Relaxed structures: amorphous Bi70Pb15Ti9Zr6 oxide

A learned potential made each cell by melting and quenching, and DFT then relaxed it at 0 K.

A cell of the glass, with its volume free (Bi28O60Pb6Ti4Zr2), relaxed in r2SCAN+rVV10:
100
Lattice="12.0764 0 0 0 12.0764 0 0 0 12.0764" pbc="T T T"
Bi 0.307 7.007 0.006
Bi 2.286 10.008 0.056
O 4.46 10.089 0.186
O 1.257 4.9 0.308
O 10.009 5.041 0.278
O 4.034 5.35 0.261
Bi 7.62 9.733 0.272
O 7.394 11.979 0.728
O 2.225 7.959 0.851
Ti 8.043 1.494 1.022
O 6.594 2.713 1.017
Bi 11.084 11.48 1.222
O 9.928 1.202 1.285
O 2.752 0.134 1.444
Pb 4.254 7.175 1.555
Bi 4.988 11.891 1.553
O 2.261 2.841 1.937
O 11.303 3.524 2.03
Zr 1.112 4.472 2.374
O 0.23 0.563 2.692
Bi 9.669 5.298 2.767
O 11.708 6.006 2.806
O 2.514 5.966 2.873
O 7.827 1.724 2.965
O 4.622 1.341 3.236
O 5.245 10.445 3.164
Bi 2.335 1.194 3.273
Bi 5.999 2.976 3.332
Bi 1.026 8.09 3.456
Bi 10.519 1.859 3.66
O 2.336 9.795 3.668
O 10.13 11.547 3.931
Pb 9.282 8.916 4.161
O 1.247 3.996 4.466
O 9.541 6.704 4.475
O 4.785 7.099 4.453
O 10.006 4.085 4.554
O 7.008 4.854 4.56
Pb 7.762 0.099 4.686
O 11.466 8.996 4.737
Bi 4.096 9.892 4.797
Bi 12.046 11.285 4.883
Bi 3.124 5.678 4.957
O 6.421 2.057 5.313
O 1.682 7.22 5.283
O 11.922 1.432 5.364
Bi 11.357 5.671 5.449
Bi 6.543 6.675 5.514
O 3.582 11.891 5.454
O 9.088 1.576 5.579
O 3.872 3.061 5.984
Pb 8.176 3.601 6.08
Zr 4.753 1.185 6.282
O 9.026 9.092 6.34
Bi 1.389 2.889 6.363
O 11.126 11.271 6.912
O 11.575 3.921 6.95
O 5.481 5.761 7.145
Bi 10.87 8.899 7.265
Bi 10.566 1.266 7.379
O 2.18 4.774 7.396
O 10.718 6.523 7.429
O 5.952 0.114 7.481
Bi 4.042 3.987 8.065
O 3.817 1.617 8.16
Pb 7.749 10.719 8.316
Pb 2.732 7.747 8.647
O 8.934 0.501 8.808
O 0.232 1.443 8.836
Bi 11.818 5.203 8.752
O 5.03 8.556 8.788
O 9.86 9.45 9.11
Bi 6.028 6.551 9.23
Bi 8.131 2.518 9.41
Bi 4.696 0.296 9.563
O 3.988 5.987 9.561
O 10.142 4.207 9.686
Bi 0.386 11.651 9.686
O 6.772 4.48 10.013
O 6.257 1.752 10.059
O 10.841 7.016 10.278
O 3.061 9.211 10.304
O 2.91 3.608 10.365
O 1.569 6.603 10.397
O 2.35 11.995 10.425
O 6.668 10.191 10.488
Ti 5.025 9.154 10.57
Bi 9.026 5.888 10.709
Ti 10.254 8.954 10.802
Ti 2.747 5.235 11.109
O 5.654 7.685 11.327
Bi 5.396 3.354 11.412
O 11.973 9.214 11.407
O 8.756 2.438 11.479
O 12.014 0.353 11.644
O 4.263 1.346 11.576
O 8.905 7.983 11.729
O 9.528 10.471 11.744
Bi 2.173 1.675 11.824
Bi 10.835 3.06 11.954

A cell of the glass, with its volume free (Bi28O60Pb6Ti3Zr3), relaxed in r2SCAN+rVV10:
100
Lattice="11.9895 0 0 0 11.9895 0 0 0 11.9895" pbc="T T T"
O 6.673 1.933 0.187
Bi 3.959 10.611 0.171
O 1.71 10.932 0.241
O 4.355 0.695 0.555
Bi 0.587 0.895 0.585
O 7.649 8.665 0.723
O 6.708 5.253 0.901
Bi 2.81 6.702 1.096
O 10.415 1.767 1.184
Pb 4.739 2.918 1.176
O 8.841 11.234 1.259
Bi 6.544 0.121 1.758
Bi 8.935 3.401 1.834
O 2.861 8.627 1.898
Bi 0.882 9.555 2.061
O 10.021 7.188 2.176
O 11.447 11.462 2.243
Ti 9.828 0.39 2.283
O 4.68 10.818 2.312
O 4.525 6.25 2.504
O 1.689 5.835 2.648
Ti 6.414 5.783 2.625
Bi 8.544 8.869 2.663
Bi 0.879 3.581 2.807
O 10.641 4.194 2.765
O 5.552 1.765 2.906
O 8.477 1.649 2.985
O 1.778 11.227 3.05
O 6.89 7.477 3.122
O 8.149 5.037 3.345
O 3.015 3.243 3.38
Bi 3.548 0.413 3.645
O 7.031 10.356 3.826
O 11.88 1.712 3.931
O 5.651 4.572 3.926
Bi 10.04 6.034 3.901
Bi 5.061 9.222 3.909
Bi 3.567 5.189 4.219
O 9.898 11.577 4.161
O 0.44 9.41 4.34
Zr 0.126 11.758 4.334
Bi 6.574 2.583 4.694
O 0.657 4.272 4.795
O 8.905 7.626 5.135
O 4.302 10.911 5.068
O 1.909 0.451 5.321
Bi 1.01 7.592 5.274
O 3.067 7.868 5.306
Bi 8.444 10.946 5.535
Bi 10.985 3.23 5.639
O 4.771 1.845 5.717
Bi 7.071 6.634 5.672
O 7.248 0.702 5.902
O 5.924 8.401 5.959
Bi 2.517 2.432 6.349
O 11.867 11.21 6.47
O 4.609 5.58 6.601
O 7.552 3.294 6.831
O 9.45 0.476 6.943
Bi 1.966 10.804 6.937
Pb 5.277 11.892 6.905
O 0.287 2.182 6.963
O 11.12 4.766 7.234
Pb 4.23 7.659 7.258
O 0.804 8.409 7.278
O 3.131 0.699 7.518
Ti 8.154 1.762 7.578
Pb 10.554 8.753 7.554
O 6.994 6.308 7.88
Bi 5.76 4.513 8.137
Bi 11.152 0.438 8.242
O 2.484 3.002 8.539
O 9.565 2.482 8.557
Bi 9.187 5.864 8.822
Bi 0.011 3.78 8.886
O 7.054 1.245 8.985
O 10.531 10.404 9.006
O 1.356 11.469 8.958
O 1.451 5.423 9.057
Zr 2.77 1.113 9.541
Bi 1.344 7.423 9.502
O 11.208 7.471 9.48
O 4.807 5.58 9.816
O 7.565 4.712 9.958
O 4.165 11.686 10.053
O 4.421 2.334 10.191
O 10.373 4.72 10.279
Pb 3.055 4.245 10.437
O 8.649 7.217 10.446
Zr 5.805 0.915 10.617
Pb 8.9 2.907 10.64
Bi 0.096 10.169 10.564
O 1.45 1.851 10.83
Bi 6.628 6.404 11.024
O 11.255 11.968 11.193
Bi 8.511 10.059 11.409
O 6.416 11.143 11.58
O 0.929 7.23 11.7
Bi 10.645 7.002 11.776
O 10.536 9.155 11.946

A cell of the glass, with its volume free (Bi28O60Pb6Ti4Zr2), relaxed in r2SCAN+rVV10:
100
Lattice="12.1253 0 0 0 12.1253 0 0 0 12.1253" pbc="T T T"
Bi 4.191 11.48 0.191
Bi 3.816 5.379 0.345
O 6.008 7.456 0.305
O 4.091 3.157 0.475
O 11.44 10.935 0.646
O 6.259 10.686 0.714
O 7.143 1.967 0.869
O 10.093 3.218 0.925
Bi 9.854 9.53 0.916
O 6.687 4.474 0.99
Bi 10.842 6.39 1.049
O 8.765 6.729 1.166
Bi 10.976 0.983 1.255
O 9.102 0.014 1.696
Pb 5.242 8.844 1.774
O 1.767 10.293 1.886
O 4.073 0.295 2.164
Bi 8.118 3.34 2.173
O 1.943 2.007 2.412
O 2.535 4.635 2.396
O 11.352 8.404 2.414
O 2.453 7.537 2.52
Pb 4.137 2.722 2.845
Bi 7.351 6.443 3.103
O 7.091 8.552 3.05
Bi 7.136 0.106 3.326
Bi 2.237 12.107 3.262
Bi 1.052 8.9 3.355
Bi 0.686 3.58 3.488
O 11.222 1.272 3.585
Ti 2.766 6.073 3.552
O 7.112 2.148 3.687
O 4.665 6.083 3.651
O 9.261 6.92 3.903
O 0.919 5.771 4.14
Bi 9.271 9.033 4.225
O 8.851 11.884 4.661
O 3.596 1.075 4.794
O 3.265 10.499 4.776
Ti 10.59 0.303 4.964
O 2.147 3.371 5.042
O 11.489 10.791 5.106
O 6.014 11.7 5.107
Bi 5.717 8.79 5.211
O 6.847 6.731 5.26
O 2.955 6.159 5.579
O 11.756 3.976 5.733
Ti 4.273 11.602 5.737
Bi 5.065 5.521 5.838
O 7.717 9.325 5.827
O 10.389 8.231 5.865
Bi 10.291 5.967 5.968
Zr 1.281 5.228 6.242
Ti 2.891 2.044 6.268
O 10.536 1.15 6.542
O 4.965 7.498 6.826
O 12.123 6.588 6.923
Bi 11.687 9.543 6.86
Pb 7.908 11.331 6.87
O 1.25 1.52 7.043
O 4.081 3.108 7.039
O 5.096 10.219 7.006
O 3.565 0.373 7.217
Bi 11.702 2.675 7.595
O 9.991 10.362 7.708
Bi 7.396 7.197 7.844
O 1.598 4.206 7.946
O 9.293 5.893 7.899
O 6.363 5.354 8.076
Pb 7.421 3.482 8.34
Bi 4.053 8.99 8.384
Bi 5.306 0.297 9.086
Bi 3.52 3.99 9.062
Bi 1.719 0.276 9.167
O 5.762 8.243 9.271
O 11.962 1.245 9.435
O 5.678 2.703 9.513
O 7.124 11.223 9.457
Pb 10.543 7.205 9.618
Bi 10.342 11.691 9.575
O 2.806 2.078 9.831
O 12.115 10.553 9.834
O 4.162 10.722 9.839
O 8.328 7.711 9.887
O 7.957 3.536 10.652
Bi 7.031 9.358 10.668
Bi 10.072 3.347 10.908
O 5.325 4.919 10.986
O 2.38 4.745 11.081
O 9.179 10.373 11.145
O 10.315 5.546 11.187
O 5.25 0.885 11.284
O 9.877 1.079 11.392
Zr 5.927 2.988 11.545
O 1.864 12.075 11.476
Bi 7.349 6.006 11.582
Bi 0.99 10.113 11.793
Bi 7.886 0.144 11.938
Pb 1.837 2.618 11.893
O 10.999 8.122 11.894

A cell of the glass, with its volume free (Bi28O60Pb6Ti3Zr3), relaxed in r2SCAN+rVV10:
100
Lattice="12.286 0 0 0 12.286 0 0 0 12.286" pbc="T T T"
Bi 2.976 3.621 0.078
O 10.339 1.128 0.243
Bi 1.542 6.795 0.165
Pb 5.277 8.942 0.361
Pb 5.869 1.231 0.624
Bi 11.166 8.937 1.094
Bi 2.344 0.26 1.152
O 3.236 8.017 1.156
O 0.908 2.241 1.281
Bi 6.452 4.887 1.262
O 8.658 4.928 1.462
O 6.567 7.298 1.498
O 3.666 1.845 1.605
O 11.727 10.828 1.794
O 3.937 11.109 1.786
Bi 9.947 12.181 1.844
O 3.739 4.606 1.916
O 6.415 2.805 2.196
O 0.372 7.932 2.33
Bi 1.985 9.358 2.273
O 9.389 8.689 2.426
O 6.516 9.975 2.578
O 9.001 1.58 3.048
Ti 0.603 2.157 3.003
Zr 7.574 8.266 3.074
Pb 10.085 5.384 3.164
Bi 4.181 6.742 3.185
O 1.737 0.451 3.268
O 11.413 0.706 3.311
Bi 4.068 3.172 3.426
O 6.001 5.171 3.363
O 11.539 3.341 3.536
Bi 4.962 10.882 3.641
O 5.951 0.488 3.725
O 1.893 3.163 3.913
Zr 7.195 2.003 3.967
O 3.006 8.551 4.007
O 8.277 6.473 4.068
O 5.735 7.754 4.277
Bi 0.462 11.437 4.392
O 8.767 3.861 4.451
Bi 10.276 2.034 4.747
Ti 7.265 5.001 4.734
O 3.477 5.348 4.757
O 7.798 8.984 5.094
O 6.285 3.338 5.168
Pb 1.291 4.952 5.156
O 8.173 1.127 5.657
O 0.194 0.687 5.794
O 2.062 10.904 5.936
Bi 7.684 11.3 5.899
Zr 6.261 7.908 6.167
O 6.724 5.821 6.288
Bi 9.714 8.494 6.266
Bi 2.936 8.95 6.417
O 5.016 9.543 6.456
O 9.566 10.606 6.564
Bi 4.535 4.884 6.775
O 2.241 4.487 7.125
O 4.533 6.996 7.101
Bi 6.012 1.371 7.529
O 7.951 8.096 7.519
Bi 0.987 12.11 7.637
O 6.935 11.787 7.861
Bi 9.569 3.117 8.042
O 9.336 5.201 8.171
O 10.803 8.683 8.158
O 2.999 0.402 8.256
O 7.538 2.674 8.314
O 0.565 1.832 8.422
O 3.104 9.465 8.588
Bi 2.381 3.014 8.755
Bi 7.72 6.286 9
O 4.46 4.762 9.063
Bi 5.127 9.833 9.085
Bi 9.45 9.629 9.418
O 5.259 1.63 9.484
Pb 11.863 5.535 9.649
Bi 3.526 6.674 9.606
O 10.251 2.835 10.011
Ti 3.126 0.027 10.08
Bi 0.709 9.416 10.118
Bi 6.219 3.431 10.184
O 8.859 7.698 10.165
O 1.122 3.886 10.273
O 1.15 7.105 10.321
O 5.134 8.003 10.306
O 1.495 11.548 10.344
O 4.397 11.125 10.646
Pb 0.07 1.707 10.789
O 10.977 9.809 10.859
O 8.111 5.203 10.997
O 2.781 1.483 11.129
O 7.545 2.334 11.642
O 3.386 5.86 11.6
O 11.081 5.786 11.728
O 5.018 3.2 11.968
Bi 9.449 3.096 12.052
Bi 9.179 6.609 12.152
O 1.106 8.999 12.191

A cell of the glass, with its volume free (Bi28O60Pb6Ti4Zr2), relaxed in r2SCAN+rVV10:
100
Lattice="12.1622 0 0 0 12.1622 0 0 0 12.1622" pbc="T T T"
O 9.072 1.389 0.038
O 11.723 1.259 0.125
O 1.999 5.811 0.301
Pb 0.251 10.503 0.303
O 3.087 11.051 0.255
Pb 4.244 4.387 0.451
O 2.743 1.879 0.581
O 11.133 6.697 0.575
O 1.272 8.485 0.555
O 8.452 4.019 0.667
O 8.302 7.076 0.757
Bi 3.316 7.904 0.942
O 5.57 6.249 0.986
O 10.473 9.709 1.188
Bi 10.334 2.613 1.305
O 0.666 3.283 1.601
O 6.441 11.194 1.928
Bi 8.666 11.351 1.953
Bi 9.907 7.901 2.056
Ti 2.872 11.021 2.098
O 5.657 3.741 2.205
Bi 5.662 1.023 2.284
Bi 7.147 5.29 2.315
O 1.079 11.104 2.351
O 3.07 4.296 2.509
Bi 1.137 5.419 2.478
O 7.909 1.36 2.604
O 3.5 9.418 2.633
O 2.789 6.917 2.742
Bi 1.925 2.208 2.935
O 3.717 0.119 3.027
O 8.371 9.428 3.035
Bi 6.022 9.079 3.371
O 12.138 1.317 3.46
O 0.198 7.349 3.744
O 5.725 6.132 3.841
O 9.715 11.778 3.862
Bi 4.527 4.505 4.161
Bi 11.791 11.608 4.268
O 5.793 1.408 4.405
O 1.109 3.839 4.429
O 7.601 3.863 4.411
O 10.447 5.357 4.549
Bi 2.504 7.968 4.609
O 6.544 10.734 4.641
Bi 7.868 1.767 4.65
Pb 11.195 2.943 5.049
Ti 11.37 6.832 5.116
O 7.189 8.117 5.05
O 4.489 8.794 5.06
O 3.146 6.007 5.261
Bi 8.534 9.739 5.282
O 10.194 8.144 5.442
Bi 8.523 5.414 5.672
Pb 5.057 11.611 5.964
O 11.614 0.531 6.215
O 0.548 6.291 6.359
Bi 1.897 4.622 6.556
Bi 5.55 7.862 6.684
O 9.122 3.765 6.917
O 12.148 3.465 7.1
O 0.835 8.862 7.341
O 6.919 12.159 7.294
Bi 11.131 10.167 7.389
O 5.58 9.843 7.487
O 8.151 8.91 7.604
O 10.369 6.244 7.655
O 7.639 6.182 7.826
Bi 8.705 1.186 7.94
O 3.548 7.94 7.931
Bi 0.551 1.079 8.052
O 4.66 5.446 8.308
Zr 0.135 7.124 8.325
O 9.327 11.319 8.27
Ti 9.039 7.522 8.448
Bi 10.555 4.125 8.529
O 1.8 5.694 8.584
Bi 6.654 4.57 8.717
O 10.696 8.554 8.729
Bi 7.225 10.547 8.72
Pb 2.31 9.707 8.812
O 0.159 11.241 8.762
O 10.917 1.661 9.056
Ti 3.451 6.532 9.063
O 8.569 3.607 9.782
O 7.929 0.86 9.866
O 1.335 7.976 9.909
O 11.602 6.115 10.058
O 8.47 7.486 10.087
O 1.766 0.973 10.238
Pb 10.28 0.088 10.682
O 6.632 5.283 10.706
O 4.144 6.996 10.69
Bi 3.511 0.613 11.259
Bi 7.558 2.556 11.343
Bi 6.411 7.249 11.411
Bi 9.553 5.578 11.526
Zr 0.603 6.904 11.527
Bi 0.867 2.772 11.617
O 10.989 3.871 11.879

A cell of the glass, with its volume free (Bi28O60Pb6Ti4Zr2), relaxed in r2SCAN+rVV10:
100
Lattice="12.1316 0 0 0 12.1316 0 0 0 12.1316" pbc="T T T"
O 11.979 5.036 0.086
O 5.002 5.948 0.052
Pb 0.055 7.333 0.083
Bi 0.719 3.123 0.192
O 8.65 1.497 0.438
Bi 5.936 8.03 0.38
O 11.746 0.371 0.557
Pb 4.051 1.148 0.722
Bi 7.093 3.099 0.652
Bi 0.99 10.651 0.885
O 11.313 9.534 0.958
O 8.151 8.487 1.053
O 6.128 1.465 1.48
Bi 3.945 4.891 1.479
O 4.799 11.115 1.623
Zr 9.548 10.188 1.841
O 11.648 2.732 1.992
O 1.321 0.175 2.216
Bi 9.054 6.927 2.181
O 8.349 3.457 2.345
O 5.682 4.1 2.36
O 7.581 10.915 2.441
Ti 11.683 1.047 2.621
O 3.898 6.714 2.671
O 10.351 11.814 2.729
O 1.554 9.756 2.776
O 7.074 6.513 3.004
Ti 5.831 10.94 3.055
Bi 8.395 1.341 3.175
O 9.735 8.653 3.246
Bi 1.569 7.15 3.652
Zr 7.216 4.544 3.81
O 10.281 1.963 3.958
Bi 10.919 4.132 3.957
O 5.418 9.428 3.995
Bi 1.967 11.415 4.067
O 0.657 1.246 4.209
O 0.952 5.171 4.271
Bi 5.161 7.324 4.343
O 5.662 0.039 4.443
O 7.347 2.558 4.682
O 8.979 5.103 4.679
O 3.051 7.394 5.157
O 0.563 8.26 5.202
Bi 8.415 9.029 5.254
O 0.257 10.986 5.283
Pb 5.41 2.092 5.494
Bi 1.675 3.333 5.645
O 6.251 4.908 5.554
O 11.667 3.434 5.858
Ti 11.464 9.353 5.92
Bi 11.538 0.809 6.003
O 9.868 10.634 5.977
O 10.112 8.062 6.119
O 7.352 7.43 6.343
Bi 5.333 10.964 6.528
O 1.233 1.517 6.873
Bi 7.919 5.509 6.863
O 7.253 10.208 6.896
Bi 2.54 8.774 6.953
O 6.016 0.751 7.241
Pb 4.085 5.689 7.166
O 4.618 8.101 7.197
O 1.813 4.084 7.649
O 0.106 9.281 7.582
Bi 9.056 11.513 7.837
O 2.166 6.937 7.931
O 11.21 12.066 8.231
O 6.256 5.905 8.317
Bi 11.194 6.855 8.25
Pb 6.483 8.291 8.446
Bi 0.175 3.043 8.593
O 5.037 11.02 8.732
O 9.758 9.908 9.024
O 9.222 6.778 9.065
Ti 6.01 0.818 9.247
O 6.03 2.606 9.318
O 11.469 4.984 9.304
O 2.404 9.29 9.284
Bi 11.868 10.281 9.383
O 3.952 5.228 9.549
Bi 3.633 3.032 9.66
O 7.577 0.203 9.905
Bi 2.603 7.202 10.017
O 11.694 8.018 10.04
O 1.558 2.877 10.215
Bi 6.062 5.142 10.349
O 4.514 8.069 10.454
Bi 4.135 10.285 10.479
Bi 8.969 8.247 10.734
O 4.929 0.521 10.805
Pb 10.032 4.715 11.018
O 11.178 2.649 11.106
O 7.155 6.968 11.104
O 6.254 9.795 11.196
Bi 10.167 0.701 11.29
O 4.253 3.285 11.689
O 10.06 6.898 12.086
O 9.114 10.875 12.087
Bi 7.063 11.665 12.073
